Relaxed structures from a DFT study of Na on Ga's site at the threading screw (c-type) dislocation in GaN (P63mc)

They can include metastable forms and reference structures, such as a clean host or a free molecule. Learned potentials proposed many of the starting structures, and made any amorphous part.

The defect in the dipole's cell (Ga335N336Na, charge +1, net moment 1 μB), relaxed in r2SCAN:
672
Lattice="17.5781 -19.2567 2.5678 20.6375 19.2567 -2.5087 0 0 10.3674" pbc="T T T"
N 15.387 13.29 -1.385
N 16.97 10.53 -1.337
N 23.313 10.565 -1.308
N 24.892 13.333 -1.294
N 20.139 10.552 -1.244
N 18.542 13.313 -1.182
N 21.717 13.326 -1.159
N 23.284 16.096 -0.988
Ga 13.754 8.689 -0.917
Ga 26.525 8.739 -0.897
N 20.106 16.086 -0.937
Ga 15.35 11.442 -0.796
Ga 15.351 5.944 -0.663
Ga 24.924 6.003 -0.69
Ga 16.946 8.697 -0.685
Ga 23.33 8.733 -0.674
Ga 24.924 11.482 -0.737
Ga 20.139 8.717 -0.602
Ga 18.536 11.459 -0.616
Ga 21.73 11.473 -0.598
Ga 16.935 14.206 -0.56
Ga 18.549 5.96 -0.516
Ga 21.74 5.977 -0.522
Ga 20.123 14.214 -0.453
Ga 23.317 14.225 -0.509
Ga 23.34 3.242 -0.359
Ga 16.963 3.21 -0.334
Ga 20.157 3.222 -0.289
N 4.245 3.237 -0.248
Ga 18.512 16.957 -0.224
Ga 21.697 16.966 -0.218
Ga 12.201 0.461 0.014
Ga 15.392 0.466 -0.015
Ga 18.582 0.469 -0.005
Ga 21.764 0.48 -0.001
N 32.835 3.263 0.023
N 7.494 3.226 0.058
N 9.263 0.388 0.231
Ga 2.628 2.287 0.237
Ga 23.394 -2.273 0.38
Ga 5.825 2.284 0.354
Ga 34.46 2.274 0.405
N 28.296 -3.178 0.51
Ga 13.828 -2.28 0.476
N 9.054 5.943 0.501
N 31.239 5.984 0.473
N 29.61 3.238 0.636
Ga 26.603 -2.303 0.65
Ga 31.298 2.274 0.669
N 10.622 8.695 0.696
N 29.657 8.74 0.729
Ga 24.98 -5.034 0.789
N 8.946 -3.14 0.771
N 10.743 3.209 0.804
N 7.427 -5.919 0.914
Ga 12.244 -5.017 0.902
Ga 10.633 -2.24 0.932
Ga 9.052 2.383 0.87
Ga 7.393 5.026 0.873
Ga 32.886 5.044 0.857
N 28.073 5.973 0.919
N 12.226 5.938 0.969
N 13.797 8.69 1.039
Ga 10.652 -7.76 1.136
Ga 26.567 -7.801 1.086
N 26.488 8.735 1.059
Ga 28.157 -5.032 1.195
N 31.378 -3.183 1.156
Ga 8.986 7.769 1.15
N 15.393 11.435 1.158
N 24.898 11.499 1.218
N 5.808 -3.16 1.313
N 26.544 3.147 1.315
Ga 29.728 5.046 1.308
N 15.38 5.915 1.294
N 24.919 5.948 1.264
N 16.97 8.683 1.269
N 23.32 8.719 1.28
N 18.553 11.465 1.338
Ga 9.061 -4.978 1.357
N 13.807 3.133 1.432
Ga 10.585 5.018 1.388
N 18.562 5.929 1.439
N 21.743 5.943 1.432
N 20.144 8.705 1.352
N 21.725 11.481 1.355
N 16.971 14.228 1.395
N 23.303 14.255 1.446
Ga 7.477 -7.761 1.492
Ga 29.742 -7.808 1.452
N 34.512 -3.172 1.536
Ga 12.167 7.778 1.536
Ga 28.119 7.816 1.536
N 20.132 14.239 1.5
N 28.359 0.33 1.607
N 16.984 3.162 1.623
N 23.359 3.175 1.596
Ga 31.34 -5.061 1.683
Ga 29.755 -2.357 1.699
N 7.16 -0.367 1.662
N 20.171 3.175 1.667
Ga 13.761 10.525 1.65
Ga 26.522 10.574 1.709
N 18.537 16.996 1.731
N 21.703 17.003 1.737
Ga 5.872 -5.025 1.781
N 4.158 -0.388 1.808
Ga 26.55 5.062 1.801
Ga 15.352 7.776 1.837
Ga 24.937 7.814 1.837
Ga 7.392 -2.249 1.886
N 1.014 -0.408 1.863
N 32.886 -0.385 1.921
N 36.058 -0.41 1.943
N 15.422 0.393 1.941
N 25.005 0.397 1.913
Ga 28.211 2.326 1.859
Ga 13.757 5.023 1.863
Ga 16.954 10.522 1.894
Ga 23.334 10.563 1.921
Ga 15.373 13.245 1.851
Ga 24.925 13.324 1.933
N 29.599 -0.349 2.022
N 12.255 0.289 1.969
N 18.602 0.416 1.951
N 21.794 0.421 1.956
Ga 12.233 2.218 2.048
Ga 18.55 7.788 1.992
Ga 21.743 7.805 1.993
Ga 20.141 10.547 1.987
Ga 18.54 13.288 2.048
Ga 16.957 5.038 2.09
Ga 23.348 5.058 2.07
Ga 21.73 13.305 2.07
Ga 4.242 -2.277 2.188
Ga 32.912 -2.298 2.176
N 2.614 2.351 2.193
Ga 20.154 5.049 2.152
Ga 23.315 16.061 2.239
N 15.397 -16.024 2.32
N 18.605 -16.024 2.258
N 17.022 -2.336 2.271
N 20.216 -2.327 2.253
N 23.419 -2.33 2.336
Ga 8.804 0.344 2.307
Ga 15.387 2.286 2.31
Ga 24.96 2.305 2.258
N 5.803 2.38 2.304
Ga 20.12 16.044 2.292
N 13.84 -2.36 2.427
Ga 18.573 2.298 2.387
Ga 21.764 2.307 2.381
N 34.436 2.337 2.368
N 17.001 -13.287 2.506
N 20.21 -13.287 2.512
N 18.617 -5.071 2.48
N 21.815 -5.067 2.53
N 18.609 -10.549 2.605
N 17.013 -7.81 2.626
N 20.214 -7.809 2.614
N 15.421 -5.077 2.579
N 26.652 -2.363 2.612
Ga 2.595 0.462 2.595
Ga 5.713 0.474 2.585
N 13.799 -13.273 2.656
N 23.424 -13.295 2.692
N 21.815 -10.551 2.684
N 15.407 -10.545 2.682
N 25.01 -5.062 2.742
Ga 13.849 -0.458 2.746
Ga 17.011 -0.453 2.692
Ga 26.549 -0.466 2.742
Ga 20.189 -0.448 2.691
Ga 23.372 -0.442 2.715
Ga 34.483 0.438 2.726
Ga 31.382 0.526 2.708
Ga 37.649 0.452 2.681
N 31.228 2.404 2.666
Ga 17.012 -16.974 2.813
N 13.814 -7.81 2.791
N 23.414 -7.808 2.755
N 8.966 2.271 2.826
N 7.422 5.057 2.826
N 32.847 5.077 2.815
N 25.016 -10.559 2.917
N 12.203 -10.527 2.907
N 12.233 -5.087 2.855
N 10.679 -2.419 2.892
N 26.602 -7.812 3.04
Ga 18.616 -3.203 2.971
Ga 21.798 -3.198 3.008
Ga 4.199 3.21 2.978
Ga 15.419 -14.222 3.131
Ga 18.606 -14.223 3.064
Ga 21.791 -14.224 3.149
N 10.609 -7.764 3.093
Ga 15.445 -3.208 3.061
Ga 10.718 -0.533 3.102
N 9.033 7.762 3.108
Ga 17.016 -11.47 3.237
Ga 20.2 -11.47 3.24
Ga 17.027 -5.96 3.199
Ga 20.206 -5.957 3.179
N 28.202 -5.081 3.154
Ga 24.987 -3.19 3.191
Ga 32.876 3.2 3.246
Ga 15.432 -8.715 3.339
Ga 18.613 -8.714 3.254
Ga 21.794 -8.715 3.322
Ga 23.385 -5.955 3.311
N 9.008 -4.987 3.318
Ga 7.377 3.176 3.271
N 29.641 5.03 3.271
Ga 13.833 -11.458 3.387
Ga 23.383 -11.476 3.403
N 29.787 -7.809 3.409
N 7.432 -7.749 3.449
Ga 13.854 -5.969 3.379
Ga 12.302 -3.236 3.359
N 10.63 4.968 3.35
Ga 24.972 -8.725 3.54
N 12.207 7.748 3.494
N 28.072 7.798 3.493
Ga 12.241 -8.694 3.566
Ga 26.554 -5.974 3.613
N 31.417 -5.098 3.637
N 29.917 -2.511 3.586
N 13.792 10.524 3.606
Ga 10.656 -11.449 3.677
Ga 10.654 -5.926 3.721
N 5.84 -4.977 3.739
Ga 8.98 5.918 3.725
Ga 31.299 5.957 3.698
N 26.487 10.568 3.665
Ga 28.174 -3.28 3.766
N 7.424 -2.169 3.845
N 27.98 2.249 3.783
N 13.802 4.983 3.821
N 26.473 5.038 3.752
N 15.382 7.761 3.793
N 24.901 7.802 3.791
N 16.966 10.534 3.848
N 15.373 13.3 3.804
Ga 9.064 -8.683 3.895
Ga 28.152 -8.727 3.874
Ga 29.684 3.212 3.886
N 18.558 7.778 3.946
N 21.729 7.794 3.946
Ga 10.574 8.689 3.924
N 20.137 10.555 3.94
N 23.312 10.564 3.876
N 24.89 13.332 3.89
Ga 29.756 -5.987 4.046
Ga 9.076 -3.16 3.976
N 12.246 2.176 3.993
Ga 10.567 3.133 3.996
N 16.975 5.01 4.045
N 23.315 5.036 4.022
Ga 29.706 8.729 3.956
N 18.535 13.32 4.003
N 21.714 13.328 4.025
Ga 7.475 -5.923 4.141
N 32.98 -2.262 4.126
N 4.247 -2.231 4.144
Ga 29.73 -0.708 4.141
N 20.149 5.025 4.106
Ga 28.118 5.978 4.146
N 24.886 2.276 4.209
Ga 12.157 5.925 4.196
N 20.1 16.09 4.248
N 23.282 16.097 4.196
N 15.39 2.246 4.264
N 18.569 2.264 4.341
N 21.739 2.273 4.335
Ga 13.753 8.692 4.267
Ga 26.524 8.735 4.287
Ga 31.423 -3.335 4.434
Ga 15.346 11.449 4.39
Ga 24.923 11.482 4.447
Ga 5.89 -3.171 4.538
N 2.633 0.501 4.548
N 5.842 0.534 4.518
Ga 26.51 3.26 4.542
Ga 15.349 5.946 4.521
Ga 24.926 5.992 4.491
Ga 16.944 8.701 4.499
Ga 23.331 8.731 4.509
N 16.984 -0.49 4.646
N 20.165 -0.484 4.645
N 37.654 0.49 4.637
Ga 20.137 8.719 4.582
Ga 18.533 11.464 4.568
Ga 21.728 11.474 4.585
Ga 16.924 14.217 4.624
N 13.78 -0.507 4.703
N 23.317 -0.482 4.668
N 26.389 -0.481 4.699
N 31.274 0.399 4.686
N 34.465 0.476 4.683
Ga 13.747 3.197 4.654
Ga 18.546 5.962 4.668
Ga 21.737 5.98 4.661
Ga 20.119 14.218 4.731
Ga 23.315 14.226 4.675
N 16.999 -16.918 4.771
Ga 34.518 -3.226 4.768
Ga 27.986 0.515 4.841
Ga 16.959 3.211 4.849
Ga 23.331 3.245 4.821
N 18.602 -3.227 4.926
Ga 7.502 -0.402 4.901
N 4.243 3.237 4.936
Ga 20.149 3.225 4.895
N 18.601 -14.176 5.018
N 15.395 -3.23 5.017
N 21.804 -3.227 4.964
Ga 4.249 -0.448 5.042
Ga 18.502 16.963 4.964
Ga 21.693 16.968 4.967
N 15.401 -14.181 5.087
N 21.799 -14.169 5.102
N 20.212 -5.967 5.133
N 25.004 -3.23 5.145
Ga 1.045 -0.46 5.092
Ga 32.866 -0.504 5.143
N 10.464 -0.405 5.084
N 17.004 -11.443 5.191
N 20.206 -11.441 5.193
N 18.609 -8.705 5.207
N 17.006 -5.966 5.153
Ga 36.07 -0.475 5.173
Ga 12.198 0.462 5.198
Ga 15.388 0.467 5.169
Ga 18.571 0.47 5.179
Ga 21.737 0.483 5.184
Ga 24.868 0.52 5.157
N 7.494 3.226 5.242
N 32.798 3.202 5.208
N 13.803 -11.441 5.343
N 15.404 -8.703 5.293
N 21.813 -8.709 5.276
N 13.796 -5.959 5.335
N 23.416 -5.972 5.267
N 12.167 -3.202 5.322
N 23.409 -11.454 5.357
N 9.261 0.387 5.415
Ga 2.627 2.287 5.421
Ga 15.414 -16.059 5.544
Ga 18.598 -16.051 5.486
N 12.199 -8.696 5.522
N 25.013 -8.726 5.496
Ga 17.008 -2.284 5.5
Ga 20.192 -2.281 5.481
Ga 5.824 2.284 5.538
N 10.608 -11.456 5.634
N 26.612 -5.971 5.571
Ga 23.371 -2.273 5.558
Ga 34.455 2.26 5.592
Ga 17.01 -13.303 5.735
Ga 20.192 -13.299 5.741
N 10.589 -5.929 5.68
Ga 18.609 -5.037 5.71
N 28.217 -3.195 5.698
Ga 13.825 -2.281 5.66
N 9.053 5.943 5.685
N 31.235 5.972 5.654
Ga 18.606 -10.547 5.836
N 28.198 -8.734 5.831
Ga 20.202 -7.793 5.844
Ga 15.426 -5.036 5.809
Ga 21.793 -5.037 5.76
Ga 26.538 -2.269 5.804
N 29.604 3.208 5.828
Ga 13.834 -13.297 5.886
Ga 23.375 -13.308 5.918
Ga 15.424 -10.544 5.913
Ga 21.791 -10.55 5.913
N 9.019 -8.693 5.851
Ga 17.018 -7.791 5.857
Ga 31.274 2.205 5.886
N 10.621 8.697 5.88
N 29.658 8.736 5.912
Ga 13.834 -7.786 6.021
Ga 23.386 -7.798 5.985
N 29.787 -5.958 6.002
Ga 24.97 -5.038 5.971
N 8.945 -3.141 5.955
N 10.742 3.209 5.988
Ga 32.872 5.016 6.04
Ga 24.977 -10.565 6.145
Ga 12.242 -10.536 6.134
N 7.426 -5.92 6.098
Ga 12.243 -5.018 6.086
Ga 10.632 -2.24 6.117
Ga 9.051 2.382 6.054
Ga 7.393 5.026 6.056
N 28.073 5.968 6.1
N 12.226 5.939 6.153
N 13.796 8.694 6.223
N 26.488 8.734 6.242
Ga 10.65 -7.762 6.32
Ga 26.563 -7.802 6.269
N 31.388 -3.174 6.347
Ga 8.986 7.77 6.334
N 15.387 11.447 6.343
Ga 28.137 -5.033 6.392
N 24.912 5.956 6.446
N 24.897 11.499 6.402
Ga 9.06 -4.978 6.541
N 5.807 -3.16 6.497
N 26.517 3.172 6.502
Ga 29.727 5.039 6.487
N 15.379 5.917 6.478
N 16.967 8.688 6.453
N 20.141 8.709 6.536
N 23.317 8.723 6.463
N 18.549 11.471 6.522
N 21.723 11.483 6.539
Ga 29.74 -7.801 6.635
N 13.807 3.134 6.616
Ga 10.585 5.018 6.572
N 18.56 5.932 6.623
N 21.74 5.947 6.616
N 16.962 14.242 6.577
N 23.302 14.255 6.63
Ga 7.476 -7.763 6.676
N 34.497 -3.155 6.727
Ga 29.723 -2.268 6.737
Ga 12.167 7.779 6.72
Ga 28.12 7.814 6.718
N 20.128 14.242 6.684
N 7.158 -0.368 6.846
N 16.982 3.163 6.806
N 23.35 3.181 6.78
Ga 13.758 10.531 6.833
Ga 31.323 -5.041 6.888
N 28.285 0.367 6.888
N 20.167 3.177 6.851
Ga 26.523 10.573 6.892
N 18.524 16.999 6.917
N 21.699 17.003 6.921
Ga 5.872 -5.026 6.965
N 1.005 -0.406 7.047
N 4.154 -0.388 6.992
Ga 28.174 2.331 6.962
Ga 13.756 5.023 7.047
Ga 26.542 5.069 6.973
Ga 15.351 7.779 7.021
Ga 24.934 7.818 7.019
Ga 15.361 13.265 7.03
Ga 7.391 -2.249 7.07
N 36.031 -0.404 7.131
N 29.509 -0.256 7.092
N 32.783 -0.345 7.125
N 15.42 0.394 7.125
N 18.598 0.417 7.136
N 21.785 0.424 7.142
N 24.986 0.418 7.122
Ga 16.95 10.528 7.077
Ga 23.332 10.565 7.105
Ga 24.924 13.324 7.117
N 12.254 0.289 7.154
Ga 12.233 2.218 7.232
Ga 18.548 7.791 7.176
Ga 21.741 7.808 7.176
Ga 20.137 10.551 7.17
Ga 18.532 13.296 7.23
Ga 16.956 5.039 7.274
Ga 20.152 5.051 7.336
Ga 23.345 5.063 7.252
Ga 21.727 13.307 7.254
N 18.602 -16.025 7.441
Ga 4.241 -2.277 7.372
N 20.21 -2.327 7.438
Ga 32.885 -2.271 7.373
Ga 24.955 2.322 7.442
N 2.612 2.351 7.377
Ga 23.312 16.061 7.423
N 15.387 -16.031 7.502
N 17.02 -2.336 7.455
N 23.406 -2.326 7.517
Ga 8.803 0.343 7.491
Ga 15.386 2.287 7.494
N 34.43 2.345 7.549
N 5.801 2.38 7.487
Ga 20.111 16.047 7.474
N 13.838 -2.36 7.611
Ga 18.571 2.299 7.571
Ga 21.76 2.309 7.564
N 16.997 -13.291 7.69
N 20.209 -13.288 7.696
N 18.614 -5.071 7.664
N 21.81 -5.067 7.714
N 13.786 -13.293 7.842
N 18.607 -10.551 7.789
N 17.011 -7.813 7.811
N 20.212 -7.81 7.798
N 15.42 -5.078 7.762
N 26.608 -2.343 7.776
Ga 2.59 0.462 7.778
Ga 5.71 0.474 7.769
N 23.423 -13.295 7.875
N 15.402 -10.552 7.867
N 21.814 -10.551 7.868
N 23.411 -7.808 7.94
N 25.001 -5.058 7.927
Ga 13.848 -0.458 7.93
Ga 17.009 -0.453 7.876
Ga 26.554 -0.454 7.888
Ga 20.186 -0.447 7.876
Ga 23.368 -0.44 7.893
Ga 34.433 0.445 7.904
Ga 37.634 0.454 7.865
N 31.211 2.394 7.855
Ga 17.009 -16.975 7.997
N 13.813 -7.812 7.974
N 12.232 -5.088 8.039
N 8.966 2.27 8.01
N 7.422 5.057 8.01
N 32.843 5.075 7.992
N 25.015 -10.561 8.101
N 12.201 -10.533 8.09
N 10.678 -2.42 8.076
Ga 31.229 0.496 8.09
Ga 18.604 -14.224 8.248
N 26.596 -7.813 8.224
Ga 15.444 -3.209 8.245
Ga 18.614 -3.203 8.155
Ga 21.794 -3.196 8.191
Ga 4.198 3.21 8.162
Ga 15.415 -14.228 8.317
Ga 21.79 -14.225 8.332
N 10.609 -7.766 8.277
N 28.175 -5.084 8.347
Ga 10.717 -0.533 8.286
N 9.032 7.761 8.292
Ga 17.014 -11.473 8.421
Ga 20.199 -11.47 8.424
Ga 18.611 -8.716 8.438
Ga 17.026 -5.962 8.383
Ga 20.204 -5.957 8.362
Ga 24.98 -3.183 8.368
Ga 32.868 3.195 8.43
N 29.645 5.055 8.446
Ga 15.429 -8.719 8.523
Ga 21.793 -8.715 8.506
Ga 23.381 -5.955 8.493
N 9.008 -4.988 8.502
Ga 12.302 -3.237 8.543
Ga 7.376 3.176 8.454
N 10.63 4.967 8.534
Ga 13.827 -11.469 8.571
Ga 23.382 -11.477 8.587
N 29.784 -7.804 8.591
N 7.432 -7.75 8.633
Ga 13.853 -5.97 8.562
N 29.843 -2.466 8.598
Ga 12.24 -8.698 8.749
Ga 24.969 -8.726 8.724
N 12.208 7.747 8.678
N 28.073 7.806 8.675
Ga 26.542 -5.974 8.799
N 31.399 -5.072 8.835
N 13.794 10.521 8.789
N 26.488 10.57 8.848
Ga 10.655 -11.456 8.86
Ga 10.654 -5.927 8.905
N 5.84 -4.977 8.923
Ga 28.189 -3.247 8.878
N 28.008 2.313 8.925
N 26.477 5.063 8.93
Ga 8.98 5.918 8.909
Ga 31.306 5.967 8.883
N 7.424 -2.17 9.028
N 13.803 4.982 9.005
N 15.383 7.759 8.976
N 24.901 7.808 8.974
Ga 9.064 -8.685 9.078
Ga 28.15 -8.725 9.056
Ga 29.718 3.245 9.051
N 18.56 7.775 9.129
N 21.732 7.792 9.13
Ga 10.574 8.687 9.107
Ga 29.708 8.734 9.139
Ga 29.743 -5.977 9.223
Ga 9.076 -3.161 9.16
N 12.248 2.176 9.177
Ga 10.568 3.133 9.18
N 16.977 5.008 9.229
N 23.321 5.034 9.206
Ga 7.475 -5.923 9.325
N 4.245 -2.232 9.328
N 32.938 -2.232 9.324
N 20.152 5.022 9.29
Ga 28.126 5.993 9.332
N 15.393 2.246 9.448
N 24.913 2.282 9.398
Ga 12.158 5.924 9.38
N 18.575 2.263 9.525
N 21.751 2.27 9.519
Ga 31.315 -3.26 9.551
Ga 5.89 -3.172 9.721
N 2.634 0.5 9.731
N 5.842 0.534 9.701
Ga 26.502 3.318 9.729
N 16.992 -0.489 9.831
N 20.185 -0.482 9.831
N 23.366 -0.483 9.849
N 26.561 -0.441 9.845
N 37.657 0.492 9.819
Ga 13.749 3.196 9.838
Ga 34.488 -3.211 9.945
N 13.784 -0.506 9.886
N 34.475 0.494 9.857
N 16.995 -16.917 9.954
Na 29.67 -0.877 10.044
N 31.297 0.578 10
N 18.61 -3.225 10.11
N 21.821 -3.222 10.149
Ga 7.503 -0.402 10.084
Ga 27.861 0.85 10.113
N 18.6 -14.176 10.202
N 15.399 -3.229 10.201
Ga 4.25 -0.448 10.225
N 15.4 -14.181 10.271
N 21.799 -14.169 10.286
N 17.009 -5.965 10.337
N 20.216 -5.964 10.317
N 25.046 -3.208 10.335
Ga 1.045 -0.459 10.274
Ga 36.068 -0.468 10.35
N 10.465 -0.404 10.267
Ga 32.852 -0.446 10.32
Ga 24.923 0.504 10.321
N 17.005 -11.443 10.375
N 20.207 -11.44 10.377
N 18.61 -8.704 10.391
N 23.41 -11.453 10.541
N 13.803 -11.441 10.525
N 15.405 -8.703 10.476
N 21.816 -8.707 10.46
N 13.798 -5.957 10.518
N 23.424 -5.964 10.451
N 12.169 -3.201 10.506
Ga 15.409 -16.06 10.73
Ga 18.595 -16.052 10.669
N 12.2 -8.693 10.705
N 25.016 -8.724 10.68
Ga 17.013 -2.283 10.684
Ga 20.202 -2.281 10.665
N 10.612 -11.449 10.816
N 26.621 -5.966 10.759
Ga 17.01 -13.302 10.919
Ga 20.192 -13.299 10.925
N 10.591 -5.927 10.864
Ga 18.612 -5.036 10.893
Ga 21.798 -5.035 10.944
Ga 18.607 -10.546 11.019
N 9.021 -8.69 11.034
N 28.199 -8.736 11.014
Ga 17.019 -7.79 11.041
Ga 20.204 -7.791 11.028
Ga 15.428 -5.035 10.993
Ga 13.832 -13.299 11.067
Ga 23.376 -13.308 11.102
Ga 15.425 -10.544 11.096
Ga 21.792 -10.548 11.097
Ga 13.835 -7.784 11.205
Ga 23.39 -7.795 11.169
N 29.796 -5.97 11.182
Ga 24.978 -10.564 11.329
Ga 12.244 -10.533 11.318
